Relaxed crystal structures

BaV2O6 (C222), relaxed in HSE06:
{"group": "C222", "cell": {"a": 8.467, "b": 12.753, "c": 7.959}, "sites": [["Ba", "2a", 0, 0, 0], ["Ba", "4h", 0, 0.165, 0.5], ["V", "4k", 0.25, 0.25, 0.9349], ["V", "8l", 0.1745, 0.4255, 0.2577], ["O", "4j", 0, 0.5, 0.2459], ["O", "8l", 0.0969, 0.2243, 0.8186], ["O", "8l", 0.1685, -0.0024, 0.703], ["O", "8l", 0.1664, 0.34, 0.4074], ["O", "8l", 0.2221, 0.3654, 0.0614]]}

TlVO3 (Pbcm), relaxed in HSE06:
{"group": "Pbcm", "cell": {"a": 5.384, "b": 11.349, "c": 5.758}, "sites": [["Tl", "4d", 0.0791, 0.0951, 0.25], ["V", "4d", 0.4701, 0.8332, 0.25], ["O", "4c", 0.4315, 0.25, 0], ["O", "4d", 0.169, 0.8508, 0.25], ["O", "4d", 0.3959, 0.4607, 0.25]]}

LiV3O8 (P21/m), relaxed in HSE06:
{"group": "P2_1/m", "cell": {"a": 6.781, "b": 3.543, "c": 11.758, "beta": 105.08}, "sites": [["Li", "2e", 0.177, 0.25, 0.1812], ["V", "2e", 0.6935, 0.25, 0.0372], ["V", "2e", 0.7305, 0.25, 0.3096], ["V", "2e", 0.8757, 0.25, 0.5826], ["O", "2e", 0.0498, 0.25, 0.4268], ["O", "2e", 0.1825, 0.25, 0.6752], ["O", "2e", 0.3945, 0.25, 0.9614], ["O", "2e", 0.5066, 0.25, 0.2272], ["O", "2e", 0.678, 0.25, 0.4535], ["O", "2e", 0.7732, 0.25, 0.6888], ["O", "2e", 0.8178, 0.25, 0.9392], ["O", "2e", 0.8649, 0.25, 0.1716]]}
